Relaxed structures: amorphous Hf48Al29Zr23 oxide

A learned potential made each cell by melting and quenching, and DFT then relaxed it at 0 K.

A cell of the glass, with its volume free (Al10Hf16O63Zr8), relaxed in r2SCAN+rVV10:
97
Lattice="10.3363 0 0 0 10.3363 0 0 0 10.3363" pbc="T T T"
O 1.09 9.881 0.226
O 7.997 2.049 0.448
Zr 5.136 9.472 0.381
Hf 6.835 6.31 0.649
O 2.789 5.241 0.703
O 0.551 6.975 0.9
O 10.246 4.208 1.045
Zr 6.102 2.462 1.106
O 4.081 3.238 1.102
Hf 2.516 7.216 1.188
O 0.058 1.722 1.489
Al 9.097 2.957 1.471
Zr 1.71 3.133 1.458
O 5.31 0.78 1.633
O 8.575 6.316 1.649
O 5.054 6.549 1.662
O 3.69 8.974 1.828
O 9.24 9.733 1.779
O 6.411 4.453 1.911
O 6.548 8.511 1.877
O 2.474 1.32 2.24
Hf 1.036 10.212 2.246
Hf 4.275 4.816 2.496
Al 10.021 6.925 2.51
Al 7.963 9.01 2.773
O 8.102 2.661 2.948
O 1.318 8.309 2.873
O 3.228 6.554 3.038
O 2.494 3.998 3.12
Hf 4.813 7.995 3.23
O 5.412 2.719 3.377
O 0.76 5.979 3.498
Zr 4.032 1.171 3.568
Al 6.781 3.883 3.626
O 9.07 7.926 3.64
O 0.011 0.453 3.982
Al 8.798 1.403 4.045
O 5.225 9.951 3.985
O 7.864 10.174 4.194
Al 2.029 7.178 4.255
O 0.331 3.042 4.405
Al 1.262 4.567 4.401
O 5.364 5.059 4.373
O 6.446 7.772 4.454
O 2.508 0.052 4.599
O 7.885 4.787 4.662
O 3.538 8.07 4.854
O 3.191 2.44 5.141
Hf 9.735 8.955 5.27
O 2.597 5.401 5.42
Hf 1.246 1.423 5.537
O 8.436 2.112 5.57
Hf 6.379 9.506 5.64
Hf 6.742 6.211 5.667
O 0.98 7.808 5.661
O 0.222 5.283 5.845
Hf 9.157 3.955 6.12
Al 3.081 9.338 6.061
Zr 4.044 4.013 6.154
O 8.203 8.336 6.348
O 9.918 0.27 6.398
O 4.625 10.312 6.414
O 5.848 3.044 6.659
O 0.672 2.8 6.885
O 5.369 5.544 6.987
O 7.998 5.48 7.091
O 5.903 8.007 7.085
O 1.995 0.007 7.163
Hf 1.42 6.163 7.167
O 7.123 0.39 7.277
Al 8.741 1.335 7.255
O 2.896 7.935 7.339
Hf 5.143 1.384 7.775
O 3.611 2.799 7.781
O 8.326 3.031 7.798
O 3.081 5.349 8.081
Zr 6.818 4.271 8.291
Hf 4.482 7.032 8.309
O 0.283 4.727 8.536
Zr 7.6 8.639 8.467
Al 0.596 2.962 8.614
O 0.578 7.245 8.613
Zr 1.377 9.12 8.711
O 9.518 9.379 8.757
O 9.913 1.547 8.858
O 4.477 0.222 9.236
O 5.643 2.764 9.399
Hf 3.731 3.953 9.52
O 5.313 5.367 9.529
O 8.244 7.12 9.54
O 5.868 7.839 9.631
O 1.933 2.918 9.78
O 3.216 7.975 9.8
O 7.252 10.013 9.939
O 7.876 4.734 9.979
Hf 9.749 5.846 9.999
Hf 9.172 0.346 10.311

A cell of the glass, with its volume free (Al10Hf17O65Zr8), relaxed in r2SCAN+rVV10:
100
Lattice="10.7451 0 0 0 10.7451 0 0 0 10.7451" pbc="T T T"
O 1.977 6.332 0.001
Al 9.017 1.443 0.089
Zr 1.334 3.103 0.121
O 2.455 8.988 0.113
Hf 3.796 5.357 0.195
O 0.002 1.405 0.263
O 5.099 2.215 0.434
O 8.423 4.599 0.44
O 2.604 1.415 0.538
O 9.937 6.628 0.626
Zr 6.331 0.389 0.774
O 7.667 2.041 1.056
O 5.598 4.792 1.119
Hf 0.893 7.734 1.13
Al 3.806 8.767 1.279
O 2.726 4.161 1.406
O 7.228 6.95 1.373
O 4.631 7.121 1.498
O 0.246 3.658 1.757
O 6.823 9.429 1.774
O 4.428 10.293 1.984
Hf 9.565 5.085 2.065
Al 5.941 6.133 2.258
O 10.441 8.716 2.429
O 2.499 8.288 2.498
Zr 3.113 1.112 2.587
O 0.661 6.093 2.57
Hf 8.425 8.409 2.568
O 6.559 0.966 2.942
O 1.433 0.297 3.063
Zr 1.752 4.511 3.2
O 8.704 6.468 3.256
O 8.423 3.788 3.453
O 3.037 2.82 3.645
Hf 5.78 9.993 3.695
O 8.919 10.15 3.805
Al 7.341 2.278 3.865
O 6.037 5.774 3.956
O 7.023 8.304 3.998
Zr 0.229 9.812 4.064
Al 2.827 7.827 4.163
O 4.21 0.54 4.284
O 2.842 6.035 4.301
O 0.458 3.686 4.451
O 5.836 2.912 4.578
O 4.41 8.542 4.65
Al 5.603 4.527 5.11
Hf 7.782 6.62 5.097
O 9.462 8.076 5.054
O 1.37 8.304 5.118
O 8.374 1.983 5.265
Hf 9.49 3.64 5.302
Hf 3.946 2.152 5.426
O 6.526 10.464 5.565
O 4.047 4.205 5.898
O 9.478 5.662 5.851
Hf 8.512 9.76 5.87
O 10.436 10.735 5.853
Al 3.124 5.676 6.028
O 2.23 1.477 6.066
Al 5.219 8.094 6.219
O 6.749 5.07 6.308
O 6.991 7.897 6.438
Hf 0.01 7.253 6.458
O 4.205 6.801 6.739
O 1.546 5.618 6.775
O 10.289 2.869 7.102
Hf 0.704 1.25 7.17
O 4.716 1.661 7.291
O 9.632 8.638 7.371
Hf 6.055 0.175 7.537
O 4.929 9.254 7.557
O 8.011 10.562 7.765
Al 6.695 4.782 8.04
O 8.452 4.66 8.24
O 1.86 7.786 8.239
O 10.367 6.498 8.457
Al 9.591 3.424 8.603
O 0.115 10.709 8.589
Zr 1.454 5.797 8.816
O 5.772 3.536 8.922
Hf 3.504 8.636 8.93
O 1.71 1.942 8.967
O 3.109 10.66 9.019
Hf 9.267 9.538 9.156
Zr 4.038 1.89 9.344
O 6.739 5.876 9.45
O 5.764 0.634 9.458
O 8.538 2.393 9.467
O 2.965 4.132 9.549
O 0.109 4.226 9.576
O 4.352 6.862 9.621
O 8.067 7.992 9.711
Hf 8.849 6.088 9.753
Hf 1.37 0.011 10.18
Zr 6.199 7.597 10.504
O 4.985 9.168 10.531
O 0.001 9.157 10.555
O 8.252 10.617 10.614
Hf 6.747 3.489 10.719

A cell of the glass, with its volume free (Al10Hf16O63Zr8), relaxed in r2SCAN+rVV10:
97
Lattice="10.3172 0 0 0 10.3172 0 0 0 10.3172" pbc="T T T"
O 4.414 0.025 0.176
O 1.728 3.864 0.196
Al 2.737 0.841 0.304
O 0.816 1.227 0.279
Al 2.942 8 0.287
O 7.611 0.829 0.655
O 5.701 2.461 0.674
O 4.285 4.94 0.801
Hf 0.785 5.587 0.76
O 6.885 4.917 1.07
Hf 9.326 1.783 1.417
O 9.476 6.526 1.533
Hf 5.727 0.536 1.585
Hf 8.549 8.432 1.628
O 3.067 1.877 1.707
Al 5.53 3.871 1.688
O 10.109 3.973 1.749
O 5.283 7.064 1.721
O 2.724 7.598 1.947
O 9.551 10.123 1.999
O 6.866 9.249 2.288
Al 3.919 6.069 2.38
Zr 8.368 4.992 2.465
O 2.078 5.26 2.541
O 7.888 2.899 2.643
Hf 1.723 3.054 2.635
O 4.57 9.576 2.985
O 0.303 1.703 3.063
O 5.497 1.662 3.247
O 4.842 4.621 3.173
Al 5.804 8.045 3.153
O 7.236 6.625 3.269
O 2.194 10.218 3.289
Al 3.014 8.604 3.459
Hf 0.279 9.908 3.727
O 9.172 8.375 3.796
O 4.17 7.201 3.912
O 9.521 5.656 4.139
O 3.062 2.762 4.162
Hf 3.846 0.843 4.253
O 1.405 8.02 4.254
Hf 1.317 6.024 4.369
Zr 7.149 2.107 4.451
O 0.868 3.915 4.557
Al 4.69 4.448 4.966
Hf 8.135 7.115 5.022
O 6.348 8.347 4.98
O 8.908 2.85 5.198
O 3.002 5.269 5.247
O 8.044 0.456 5.302
O 6.286 3.612 5.254
O 3.442 9.311 5.288
Al 9.635 4.415 5.639
O 0.351 0.071 5.656
O 5.416 0.873 5.787
O 5.529 5.798 5.91
Hf 2.171 3.423 6.026
Zr 4.508 7.492 5.995
O 2.659 1.342 6.187
O 8.214 5.385 6.227
O 0.521 5.755 6.294
O 4.166 3.416 6.494
Zr 9.394 1.404 6.654
Zr 6.889 9.741 6.689
Hf 1.939 9.596 6.763
O 8.241 8.115 6.905
O 2.747 7.575 6.993
O 0.314 3.072 7.054
Zr 6.563 4.583 7.299
Hf 4.353 1.559 7.438
O 5.509 8.432 7.497
O 7.814 2.91 7.566
O 8.258 0.37 7.983
O 2.175 4.415 8.038
Hf 1.451 6.411 7.963
O 0.618 8.404 8.042
O 3.432 10.055 7.989
O 0.659 0.707 8.138
O 5.865 0.42 8.393
O 5.475 2.979 8.537
O 4.905 5.434 8.577
O 7.37 5.873 8.714
Hf 8.73 7.399 8.772
Al 4.771 9.37 8.923
O 2.948 2.037 9.118
Hf 0.808 2.664 9.074
Zr 7.186 1.907 9.222
O 10.136 5.954 9.204
Zr 3.731 4.034 9.392
Al 0.511 9.754 9.432
O 4.451 7.872 9.75
O 9.191 2.638 9.811
O 2.198 6.534 9.912
O 9.56 8.777 10.134
Hf 5.88 6.402 10.181
O 7.351 7.82 10.267
O 2.054 9.466 10.263
